Relaxed structures from a DFT study of P at the coincidence interface of Mo(110) with O-terminated α-quartz SiO2(0001)

They can include metastable forms and reference structures, such as a clean host or a free molecule. Learned potentials proposed many of the starting structures, and made any amorphous part.

A slab (Mo101O72PSi30, net moment 3.5 μB), relaxed in r2SCAN with the first 35 atoms held:
204
Lattice="-5.4572 7.7176 0 -11.8239 -5.1451 0 0 0 35.64" pbc="T T F"
Si -12.531 -2.792 15.338
Si -7.523 -2.19 15.453
Si -14.877 1.474 15.468
Si -10.098 1.715 15.466
Si -5.642 1.717 15.479
Si -8.305 5.784 15.452
O -11.284 -2.181 16.149
O -13.486 1.748 16.289
O -7.02 1.66 16.337
O -9.639 5.588 16.342
O -8.462 -3.113 16.423
O -1.855 1.932 16.425
O -6.837 -1.115 16.478
O -10.925 0.724 16.47
O -9.459 2.805 16.505
O -16.039 1.476 16.639
O -4.506 1.902 16.625
O -7.241 6.363 16.605
Mo -7.851 2.904 17.947
Mo -13.236 3.101 17.922
Mo -7.103 0.399 17.982
Mo -1.542 0.508 18.017
Mo -12.432 0.595 17.952
Mo -11.426 -2.147 18.101
Mo -5.852 -2.061 18.081
Mo -5.995 5.548 18.121
Mo -8.857 -2.112 18.238
Mo -9.684 0.322 18.194
Mo -16.141 3.01 18.227
Mo -5.123 3.145 18.238
Mo -2.332 3.076 18.17
Mo -10.656 3.222 18.189
Mo -8.697 5.745 18.187
Mo -15.092 0.411 18.263
Mo -4.177 0.569 18.258
O -3.883 0.281 6.488
O -6.861 4.262 6.544
O -13.827 -0.552 6.607
O -9.391 -0.781 6.689
O -11.232 -4.001 6.814
O -12.019 2.921 6.925
O -3.335 3.762 7.004
O -8.002 1.274 7.316
O -9.921 -3.284 7.417
O -9.959 5.66 7.541
O -5.911 -2.204 7.773
Si -3.974 -0.499 7.882
Si -8.971 0.088 7.991
O -8.261 2.532 7.99
Si -6.904 3.517 7.964
Si -13.983 -1.159 8.093
Si -11.825 3.932 8.134
Si -10.668 -4.45 8.262
O -5.565 2.692 8.345
O -15.461 1.847 8.549
O -13.081 -2.356 8.65
O -2.562 -0.824 8.641
O -10.205 0.738 8.815
O -4.87 0.252 9.014
O -13.184 4.334 8.971
O -8.111 -0.75 9.072
O -10.796 3.299 9.224
O -7.204 4.45 9.263
O -14.235 -0.261 9.404
O -11.474 -4.099 9.623
Si -5.308 1.691 9.576
Si -7.912 5.781 9.809
Si -7.826 -2.08 9.922
Si -15.126 0.992 9.876
Si -10.45 1.888 9.912
Si -12.44 -2.866 10.034
O -9.357 5.406 10.408
O -6.642 1.542 10.453
O -4.194 2.335 10.565
O -4.633 5.593 10.605
O -6.487 -1.938 10.802
O -11.578 -1.733 10.81
O -11.697 1.45 10.847
O -14.293 1.87 10.945
O -9.185 2.038 10.906
O -9.028 -2.299 10.969
O -1.724 1.794 11.1
O -7.074 6.387 11.056
Si -5.056 -2.097 11.481
Si -7.754 1.778 11.564
Si -3.106 2.329 11.738
Si -5.655 6.102 11.741
Si -10.324 -1.903 11.812
Si -12.938 1.744 11.807
O -4.791 -0.74 12.314
O -16.9 2.285 12.415
O -2.979 3.819 12.37
O -7.729 0.448 12.497
O -7.441 3.041 12.53
O -10.474 4.39 12.548
O -12.763 3.137 12.63
O -10.127 -0.534 12.663
O -10.542 -3.06 12.906
O -13.062 0.551 12.897
O -3.478 1.39 12.996
O -5.821 5.046 12.953
Si -13.953 -0.615 13.542
Si -8.8 -0.183 13.512
Si -4.158 0.046 13.539
Si -11.52 3.65 13.52
Si -10.945 -4.451 13.56
Si -6.674 3.887 13.647
O -8.306 -1.534 14.227
O -13.037 -1.719 14.263
O -3.034 -0.808 14.324
O -10.913 2.357 14.258
O -15.162 2.642 14.402
O -5.64 2.991 14.503
O -12.146 -4.183 14.613
O -5.335 0.403 14.608
O -14.885 0.047 14.71
O -8.981 0.843 14.735
O -7.734 4.464 14.743
O -11.863 4.625 14.754
Mo -11.514 1.796 20.226
Mo -8.726 1.765 20.246
Mo -12.397 -3.368 20.339
Mo -9.654 -3.391 20.312
Mo -13.248 -0.811 20.318
Mo -10.594 -0.781 20.331
Mo -7.819 -0.831 20.333
Mo -5.133 -0.785 20.291
Mo -14.177 1.758 20.284
Mo -6.051 1.795 20.288
Mo -3.264 1.77 20.31
Mo -9.641 4.335 20.303
Mo -12.406 4.379 20.337
Mo -6.948 4.356 20.294
Mo -4.183 4.351 20.349
Mo -5.144 6.933 20.293
Mo -2.357 -0.797 20.37
Mo -8.759 -2.07 22.549
Mo -6.013 -2.094 22.538
Mo -15.11 0.492 22.542
Mo -12.373 0.492 22.549
Mo -9.671 0.496 22.518
Mo -6.936 0.485 22.538
Mo -13.284 3.061 22.536
Mo -10.556 3.055 22.525
Mo -7.843 3.052 22.537
Mo -5.109 3.05 22.544
Mo -8.758 5.637 22.538
Mo -11.467 -2.101 22.569
Mo -4.208 0.49 22.555
Mo -1.472 0.485 22.553
Mo -16.016 3.052 22.554
Mo -2.372 3.069 22.559
Mo -6.019 5.617 22.561
Mo -12.383 -3.365 24.788
Mo -9.646 -3.38 24.781
Mo -13.292 -0.803 24.774
Mo -10.563 -0.801 24.796
Mo -7.843 -0.796 24.763
Mo -5.103 -0.804 24.766
Mo -2.379 -0.792 24.79
Mo -14.191 1.765 24.772
Mo -11.474 1.769 24.767
Mo -8.761 1.781 24.761
Mo -6.027 1.775 24.765
Mo -3.289 1.774 24.779
Mo -12.387 4.346 24.759
Mo -9.662 4.346 24.767
Mo -4.192 4.34 24.782
Mo -6.932 4.355 24.756
Mo -5.098 6.925 24.774
Mo -8.747 -2.098 27.013
Mo -6.04 -2.071 27.02
Mo -15.101 0.478 26.987
Mo -12.373 0.483 27.02
Mo -9.661 0.485 27.035
Mo -6.917 0.509 26.97
Mo -4.205 0.504 27.012
Mo -1.464 0.484 27.024
Mo -16.05 3.041 26.989
Mo -13.286 3.049 27.012
Mo -2.352 3.044 27.044
Mo -10.592 3.086 27.026
Mo -7.845 3.056 27.011
Mo -5.111 3.077 26.994
Mo -8.745 5.643 27.021
Mo -6.016 5.621 27.002
Mo -11.474 -2.097 27.052
Mo -9.662 -3.472 29.098
Mo -5.129 -0.823 29.127
Mo -2.386 -0.82 29.077
Mo -13.295 -0.725 29.102
Mo -14.171 1.75 29.133
Mo -8.753 1.801 29.122
Mo -6.001 1.778 29.12
Mo -3.359 1.769 29.095
Mo -6.923 4.316 29.135
Mo -9.678 4.371 29.136
Mo -4.233 4.366 29.135
Mo -5.076 6.836 29.088
Mo -10.541 -0.775 29.164
Mo -7.77 -0.704 29.172
Mo -11.481 1.824 29.15
Mo -12.462 4.377 29.24
P -8.866 -2.033 30.814

A slab (Mo101O72PSi30, net moment 3.5 μB), relaxed in r2SCAN with the first 35 atoms held:
204
Lattice="-5.4572 7.7176 0 -11.8239 -5.1451 0 0 0 35.64" pbc="T T F"
Si -12.531 -2.792 15.338
Si -7.523 -2.19 15.453
Si -14.877 1.474 15.468
Si -10.098 1.715 15.466
Si -5.642 1.717 15.479
Si -8.305 5.784 15.452
O -11.284 -2.181 16.149
O -13.486 1.748 16.289
O -7.02 1.66 16.337
O -9.639 5.588 16.342
O -8.462 -3.113 16.423
O -1.855 1.932 16.425
O -6.837 -1.115 16.478
O -10.925 0.724 16.47
O -9.459 2.805 16.505
O -16.039 1.476 16.639
O -4.506 1.902 16.625
O -7.241 6.363 16.605
Mo -7.851 2.904 17.947
Mo -13.236 3.101 17.922
Mo -7.103 0.399 17.982
Mo -1.542 0.508 18.017
Mo -12.432 0.595 17.952
Mo -11.426 -2.147 18.101
Mo -5.852 -2.061 18.081
Mo -5.995 5.548 18.121
Mo -8.857 -2.112 18.238
Mo -9.684 0.322 18.194
Mo -16.141 3.01 18.227
Mo -5.123 3.145 18.238
Mo -2.332 3.076 18.17
Mo -10.656 3.222 18.189
Mo -8.697 5.745 18.187
Mo -15.092 0.411 18.263
Mo -4.177 0.569 18.258
O -3.901 0.279 6.49
O -6.859 4.253 6.54
O -13.83 -0.553 6.608
O -9.398 -0.783 6.69
O -11.232 -4.003 6.812
O -12.034 2.908 6.933
O -3.336 3.76 7.009
O -8.013 1.277 7.31
O -9.92 -3.287 7.413
O -9.964 5.652 7.545
O -5.918 -2.211 7.765
Si -3.983 -0.505 7.883
Si -8.975 0.088 7.989
O -8.263 2.532 7.992
Si -6.903 3.512 7.963
Si -13.981 -1.159 8.094
Si -11.833 3.927 8.136
Si -10.667 -4.451 8.26
O -5.566 2.686 8.344
O -15.461 1.845 8.547
O -13.08 -2.357 8.649
O -2.569 -0.828 8.636
O -10.208 0.737 8.816
O -4.875 0.247 9.018
O -13.191 4.334 8.974
O -8.111 -0.748 9.069
O -10.801 3.299 9.226
O -7.2 4.45 9.259
O -14.23 -0.26 9.404
O -11.47 -4.098 9.622
Si -5.307 1.688 9.578
Si -7.91 5.779 9.806
Si -7.825 -2.076 9.921
Si -15.124 0.991 9.875
Si -10.452 1.888 9.912
Si -12.437 -2.866 10.034
O -9.351 5.401 10.412
O -6.64 1.545 10.459
O -4.189 2.331 10.561
O -4.63 5.59 10.604
O -6.481 -1.935 10.794
O -11.574 -1.731 10.807
O -11.697 1.449 10.849
O -14.293 1.872 10.944
O -9.185 2.037 10.904
O -9.022 -2.29 10.975
O -7.069 6.391 11.048
O -1.719 1.794 11.102
Si -5.054 -2.097 11.479
Si -7.756 1.776 11.566
Si -3.103 2.327 11.737
Si -5.654 6.1 11.738
Si -10.324 -1.901 11.812
Si -12.94 1.745 11.808
O -4.791 -0.741 12.313
O -16.899 2.28 12.417
O -2.979 3.818 12.37
O -7.733 0.444 12.495
O -7.448 3.036 12.536
O -10.476 4.389 12.547
O -12.765 3.137 12.632
O -10.133 -0.535 12.668
O -10.541 -3.064 12.9
O -13.064 0.551 12.897
O -5.825 5.041 12.947
O -3.477 1.388 12.995
Si -13.955 -0.615 13.542
Si -8.802 -0.184 13.513
Si -4.158 0.045 13.538
Si -11.521 3.65 13.52
Si -10.945 -4.452 13.559
Si -6.676 3.885 13.647
O -8.307 -1.535 14.228
O -13.037 -1.718 14.264
O -3.034 -0.809 14.323
O -10.913 2.357 14.258
O -15.162 2.643 14.403
O -5.639 2.991 14.503
O -12.146 -4.182 14.611
O -5.335 0.403 14.607
O -14.886 0.047 14.709
O -8.98 0.843 14.735
O -7.734 4.464 14.745
O -11.862 4.625 14.754
Mo -11.516 1.796 20.224
Mo -8.724 1.765 20.243
Mo -12.399 -3.367 20.34
Mo -9.656 -3.391 20.313
Mo -13.25 -0.811 20.318
Mo -10.595 -0.781 20.33
Mo -7.819 -0.831 20.331
Mo -5.131 -0.786 20.289
Mo -14.177 1.76 20.283
Mo -6.049 1.795 20.288
Mo -3.265 1.77 20.311
Mo -9.641 4.335 20.301
Mo -12.405 4.381 20.335
Mo -6.946 4.357 20.297
Mo -4.182 4.353 20.35
Mo -5.144 6.934 20.295
Mo -2.355 -0.797 20.372
Mo -8.76 -2.07 22.542
Mo -6.012 -2.098 22.528
Mo -15.114 0.491 22.546
Mo -12.377 0.493 22.549
Mo -9.672 0.501 22.514
Mo -6.931 0.483 22.536
Mo -13.287 3.056 22.535
Mo -10.55 3.057 22.518
Mo -7.84 3.057 22.533
Mo -8.755 5.64 22.542
Mo -11.471 -2.101 22.567
Mo -4.206 0.489 22.556
Mo -1.472 0.488 22.556
Mo -5.109 3.049 22.551
Mo -16.02 3.054 22.555
Mo -2.374 3.068 22.566
Mo -6.013 5.62 22.566
Mo -12.385 4.345 24.748
Mo -12.386 -3.367 24.798
Mo -9.651 -3.38 24.782
Mo -13.298 -0.799 24.774
Mo -10.559 -0.808 24.782
Mo -7.839 -0.796 24.751
Mo -5.103 -0.791 24.774
Mo -2.369 -0.796 24.787
Mo -14.21 1.774 24.774
Mo -11.48 1.764 24.766
Mo -8.747 1.775 24.754
Mo -6.022 1.785 24.757
Mo -3.289 1.774 24.784
Mo -9.659 4.343 24.757
Mo -4.189 4.342 24.8
Mo -6.928 4.353 24.763
Mo -5.101 6.924 24.786
Mo -11.492 -2.076 27.032
Mo -8.739 -2.097 27.013
Mo -6.027 -2.089 26.996
Mo -15.097 0.487 27.016
Mo -12.373 0.5 26.978
Mo -9.658 0.479 27.01
Mo -6.926 0.493 27.004
Mo -4.204 0.48 26.982
Mo -1.476 0.493 27.039
Mo -13.296 3.05 27
Mo -16.048 3.081 27.036
Mo -10.566 3.077 27.003
Mo -7.835 3.053 27.003
Mo -5.103 3.057 27.017
Mo -8.733 5.635 27.014
Mo -6.005 5.631 27.013
Mo -2.358 3.049 27.059
Mo -9.581 -3.33 29.097
Mo -10.536 -0.763 29.087
Mo -7.785 -0.764 29.127
Mo -5.135 -0.82 29.113
Mo -2.409 -0.827 29.091
Mo -14.178 1.77 29.118
Mo -11.481 1.8 29.112
Mo -8.758 1.773 29.13
Mo -6.009 1.777 29.12
Mo -9.654 4.343 29.13
Mo -6.944 4.303 29.142
Mo -12.397 4.35 29.133
Mo -5.099 6.857 29.119
Mo -13.255 -0.725 29.188
Mo -3.329 1.712 29.19
Mo -4.273 4.395 29.192
P -2.74 3.325 30.845
